Relaxed structures: P63/mmc LiNbO2(0001) on P4/nmm Ba2OTe(001)

10 cells of LiNbO2(0001) on 3 of Ba2OTe(001), with [01-10] along [100]; the film is strained by +4.5% and +0.5% in the plane and −0.7% along its normal. The learned potential PET-MAD placed the film on the substrate, for up to three pairs of terminations. DFT then relaxed up to 6 Å on each side of the interface, with the rest of the substrate held and the rest of the film rigid, and the same atoms of each slab alone.

The interface (24 Ba, 40 Li, 40 Nb, 92 O and 12 Te atoms), relaxed in r2SCAN+rVV10:
208
Lattice="5.0417 0 0 0 15.1252 0 0 0 51.84" pbc="T T F"
Ba 0.003 2.524 6.795
Ba 0.003 7.565 6.795
Ba 0.003 12.607 6.795
Te 2.523 0.003 7.116
Te 2.523 5.045 7.116
Te 2.523 10.087 7.116
O 0.005 2.526 9.175
O 0.005 7.567 9.175
O 0.005 12.609 9.175
Ba 5.036 0 10.081
Ba 2.514 2.521 10.076
Ba 5.036 5.042 10.081
Ba 2.514 7.563 10.076
Ba 5.036 10.083 10.081
Ba 2.514 12.605 10.076
O 2.521 0 10.957
O 2.521 5.042 10.957
O 2.521 10.084 10.957
Te 0 2.521 13.042
Te 0 7.563 13.042
Te 0 12.604 13.042
Ba 2.521 0 13.396
Ba 2.521 5.042 13.396
Ba 2.521 10.084 13.396
Ba 0 2.521 16.71
Ba 0 7.563 16.71
Ba 0 12.604 16.71
Te 2.521 0 17.064
Te 2.521 5.042 17.064
Te 2.521 10.084 17.064
O 0 2.521 19.149
O 0 7.563 19.149
O 0 12.604 19.149
Ba 0.002 0.002 20.026
Ba 0.002 10.084 20.021
Ba 2.523 12.607 19.993
Ba 2.521 2.52 20.086
Ba 5.04 5.043 20.085
Ba 2.521 7.566 20.081
O 2.522 10.096 20.972
O 2.522 15.117 20.979
O 2.522 5.045 21.076
Te 0.01 12.603 22.691
Te 0.009 2.42 22.858
Te 0.009 7.676 22.853
Ba 2.535 10.219 23.416
Ba 2.532 14.99 23.427
Ba 2.486 5.051 23.559
Li 5.016 0.715 25.234
Li 5.016 9.431 25.236
Li 4.982 12.628 25.245
Li 4.991 3.458 25.273
Li 4.99 6.677 25.274
O 4.158 5.068 26.126
O 4.153 11.073 26.131
O 4.153 14.19 26.127
O 1.58 0.544 26.196
O 4.145 2.049 26.229
O 1.582 3.574 26.222
O 1.582 6.564 26.223
O 4.145 8.091 26.227
O 1.58 9.595 26.196
O 1.578 12.633 26.198
Nb 3.266 12.632 27.441
Nb 3.276 0.534 27.478
Nb 0.776 2.049 27.528
Nb 3.273 3.558 27.486
Nb 0.772 5.069 27.51
Nb 3.272 6.581 27.485
Nb 0.776 8.09 27.527
Nb 3.276 9.605 27.479
Nb 0.769 11.118 27.483
Nb 0.769 14.146 27.482
O 1.61 0.521 28.801
O 4.117 2.043 28.808
O 1.612 3.563 28.816
O 4.114 5.07 28.789
O 1.612 6.576 28.815
O 4.117 8.096 28.807
O 1.61 9.618 28.801
O 4.113 11.129 28.767
O 1.606 12.632 28.779
O 4.113 14.135 28.766
Li 4.979 12.632 30.048
Li 4.989 0.529 30.066
Li 2.487 2.043 30.076
Li 4.987 3.556 30.072
Li 2.476 5.069 30.07
Li 4.987 6.583 30.072
Li 2.487 8.095 30.076
Li 4.989 9.609 30.067
Li 2.474 11.125 30.055
Li 2.473 14.138 30.054
O 3.345 0.532 31.337
O 0.824 2.045 31.337
O 3.345 3.557 31.337
O 0.824 5.07 31.337
O 3.345 6.582 31.337
O 0.824 8.095 31.337
O 3.345 9.607 31.337
O 0.824 11.12 31.337
O 3.345 12.633 31.337
O 0.824 14.145 31.337
Nb 1.658 0.532 32.647
Nb 4.179 2.044 32.647
Nb 1.658 3.557 32.647
Nb 4.179 5.069 32.647
Nb 1.658 6.582 32.647
Nb 4.179 8.094 32.647
Nb 1.658 9.607 32.647
Nb 4.179 11.119 32.647
Nb 1.658 12.632 32.647
Nb 4.179 14.144 32.647
O 3.344 0.53 33.958
O 0.823 2.043 33.958
O 3.344 3.555 33.958
O 0.823 5.067 33.958
O 3.344 6.58 33.958
O 0.823 8.093 33.958
O 3.344 9.605 33.958
O 0.823 11.118 33.958
O 3.344 12.63 33.958
O 0.823 14.143 33.958
Li 5.014 0.531 35.221
Li 2.494 2.043 35.221
Li 5.014 3.556 35.221
Li 2.494 5.068 35.221
Li 5.014 6.581 35.221
Li 2.494 8.093 35.221
Li 5.014 9.606 35.221
Li 2.494 11.118 35.221
Li 5.014 12.631 35.221
Li 2.494 14.143 35.221
O 1.643 0.529 36.486
O 4.163 2.042 36.486
O 1.643 3.555 36.486
O 4.163 5.067 36.486
O 1.643 6.58 36.486
O 4.163 8.092 36.486
O 1.643 9.605 36.486
O 4.163 11.117 36.486
O 1.643 12.63 36.486
O 4.163 14.142 36.486
Nb 3.33 0.53 37.795
Nb 0.809 2.042 37.795
Nb 3.33 3.555 37.795
Nb 0.809 5.067 37.795
Nb 3.33 6.58 37.795
Nb 0.809 8.092 37.795
Nb 3.33 9.605 37.795
Nb 0.809 11.117 37.795
Nb 3.33 12.63 37.795
Nb 0.809 14.143 37.795
O 1.643 0.531 39.104
O 4.164 2.043 39.104
O 1.643 3.556 39.104
O 4.164 5.068 39.104
O 1.643 6.581 39.104
O 4.164 8.093 39.104
O 1.643 9.606 39.104
O 4.164 11.118 39.104
O 1.643 12.631 39.104
O 4.164 14.143 39.104
Li 5.024 0.532 40.37
Li 2.519 2.042 40.366
Li 5.024 3.557 40.37
Li 2.519 5.067 40.366
Li 5.024 6.582 40.37
Li 2.519 8.092 40.366
Li 5.024 9.607 40.37
Li 2.519 11.117 40.366
Li 5.024 12.632 40.37
Li 2.519 14.142 40.366
O 3.382 0.536 41.634
O 0.826 2.048 41.597
O 3.382 3.561 41.634
O 0.826 5.073 41.597
O 3.382 6.586 41.634
O 0.826 8.098 41.597
O 3.382 9.611 41.634
O 0.826 11.123 41.597
O 3.382 12.636 41.634
O 0.826 14.148 41.597
Nb 1.665 0.533 42.898
Nb 1.665 3.558 42.898
Nb 1.665 6.583 42.898
Nb 1.665 9.608 42.898
Nb 1.665 12.633 42.898
Nb 4.217 2.047 42.956
Nb 4.217 5.072 42.956
Nb 4.217 8.097 42.956
Nb 4.217 11.122 42.956
Nb 4.217 14.147 42.956
O 0.869 2.044 44.192
O 0.869 5.069 44.192
O 0.869 8.094 44.192
O 0.869 11.119 44.192
O 0.869 14.144 44.192
O 3.329 0.532 44.271
O 3.329 3.557 44.271
O 3.329 6.582 44.271
O 3.329 9.607 44.271
O 3.329 12.633 44.271
Li 2.49 2.046 45.086
Li 2.49 5.072 45.086
Li 2.49 8.097 45.086
Li 2.49 11.122 45.086
Li 2.49 14.147 45.086

The strained slab of P63/mmc LiNbO2(0001) alone (40 Li, 40 Nb and 80 O atoms), relaxed in r2SCAN+rVV10:
160
Lattice="5.0417 0 0 0 15.1252 0 0 0 33.6" pbc="T T F"
Li 4.975 0.537 6.876
Li 4.975 3.562 6.876
Li 4.975 6.587 6.876
Li 4.975 9.612 6.876
Li 4.975 12.637 6.876
O 4.162 2.05 7.729
O 4.162 5.075 7.729
O 4.162 8.1 7.729
O 4.162 11.125 7.729
O 4.162 14.15 7.729
O 1.556 0.537 7.807
O 1.556 3.562 7.807
O 1.556 6.587 7.807
O 1.556 9.612 7.807
O 1.556 12.637 7.807
Nb 3.259 0.537 9.044
Nb 3.259 3.562 9.044
Nb 3.259 6.587 9.044
Nb 3.259 9.613 9.044
Nb 3.259 12.637 9.044
Nb 0.764 2.05 9.093
Nb 0.764 5.074 9.093
Nb 0.764 8.1 9.093
Nb 0.764 11.125 9.093
Nb 0.764 14.15 9.093
O 1.603 0.537 10.389
O 4.1 2.05 10.363
O 1.603 3.562 10.389
O 4.1 5.075 10.363
O 1.603 6.587 10.389
O 4.1 8.1 10.363
O 1.603 9.612 10.389
O 4.1 11.125 10.363
O 1.603 12.637 10.389
O 4.1 14.15 10.363
Li 4.97 0.538 11.642
Li 2.467 2.051 11.642
Li 4.97 3.563 11.642
Li 2.467 5.076 11.642
Li 4.97 6.588 11.642
Li 2.467 8.101 11.642
Li 4.97 9.613 11.642
Li 2.467 11.126 11.642
Li 4.97 12.638 11.642
Li 2.467 14.151 11.642
O 3.325 0.538 12.916
O 0.804 2.05 12.916
O 3.325 3.563 12.916
O 0.804 5.075 12.916
O 3.325 6.588 12.916
O 0.804 8.101 12.916
O 3.325 9.613 12.916
O 0.804 11.126 12.916
O 3.325 12.638 12.916
O 0.804 14.151 12.916
Nb 1.639 0.537 14.227
Nb 4.159 2.05 14.227
Nb 1.639 3.562 14.227
Nb 4.159 5.075 14.227
Nb 1.639 6.587 14.227
Nb 4.159 8.1 14.227
Nb 1.639 9.612 14.227
Nb 4.159 11.125 14.227
Nb 1.639 12.637 14.227
Nb 4.159 14.15 14.227
O 3.324 0.536 15.537
O 0.803 2.048 15.537
O 3.324 3.561 15.537
O 0.803 5.073 15.537
O 3.324 6.586 15.537
O 0.803 8.098 15.537
O 3.324 9.611 15.537
O 0.803 11.123 15.537
O 3.324 12.636 15.537
O 0.803 14.148 15.537
Li 4.995 0.536 16.801
Li 2.474 2.049 16.801
Li 4.995 3.561 16.801
Li 2.474 5.074 16.801
Li 4.995 6.586 16.801
Li 2.474 8.099 16.801
Li 4.995 9.611 16.801
Li 2.474 11.124 16.801
Li 4.995 12.636 16.801
Li 2.474 14.149 16.801
O 1.623 0.535 18.066
O 4.144 2.048 18.066
O 1.623 3.56 18.066
O 4.144 5.073 18.066
O 1.623 6.585 18.066
O 4.144 8.098 18.066
O 1.623 9.61 18.066
O 4.144 11.123 18.066
O 1.623 12.635 18.066
O 4.144 14.148 18.066
Nb 3.31 0.535 19.374
Nb 0.789 2.048 19.374
Nb 3.31 3.561 19.374
Nb 0.789 5.073 19.374
Nb 3.31 6.586 19.374
Nb 0.789 8.098 19.374
Nb 3.31 9.611 19.374
Nb 0.789 11.123 19.374
Nb 3.31 12.636 19.374
Nb 0.789 14.148 19.374
O 1.624 0.536 20.683
O 4.144 2.049 20.683
O 1.624 3.561 20.683
O 4.144 5.074 20.683
O 1.624 6.586 20.683
O 4.144 8.099 20.683
O 1.624 9.611 20.683
O 4.144 11.124 20.683
O 1.624 12.636 20.683
O 4.144 14.149 20.683
Li 5.004 0.537 21.949
Li 2.499 2.048 21.946
Li 5.004 3.562 21.949
Li 2.499 5.073 21.946
Li 5.004 6.588 21.949
Li 2.499 8.098 21.946
Li 5.004 9.613 21.949
Li 2.499 11.123 21.946
Li 5.004 12.638 21.949
Li 2.499 14.148 21.946
O 3.362 0.541 23.213
O 0.806 2.053 23.177
O 3.362 3.567 23.213
O 0.806 5.078 23.177
O 3.362 6.591 23.213
O 0.806 8.104 23.177
O 3.362 9.617 23.213
O 0.806 11.129 23.177
O 3.362 12.642 23.213
O 0.806 14.154 23.177
Nb 1.645 0.538 24.478
Nb 4.197 2.052 24.535
Nb 1.645 3.563 24.478
Nb 4.197 5.077 24.535
Nb 1.645 6.588 24.478
Nb 4.197 8.102 24.535
Nb 1.645 9.613 24.478
Nb 4.197 11.127 24.535
Nb 1.645 12.638 24.478
Nb 4.197 14.152 24.535
O 0.849 2.05 25.772
O 0.849 5.075 25.772
O 0.849 8.1 25.772
O 0.849 11.125 25.772
O 0.849 14.15 25.772
O 3.309 0.538 25.851
O 3.309 3.563 25.851
O 3.309 6.588 25.851
O 3.309 9.613 25.851
O 3.309 12.638 25.851
Li 2.47 2.052 26.665
Li 2.47 5.077 26.665
Li 2.47 8.102 26.665
Li 2.47 11.127 26.665
Li 2.47 14.152 26.665
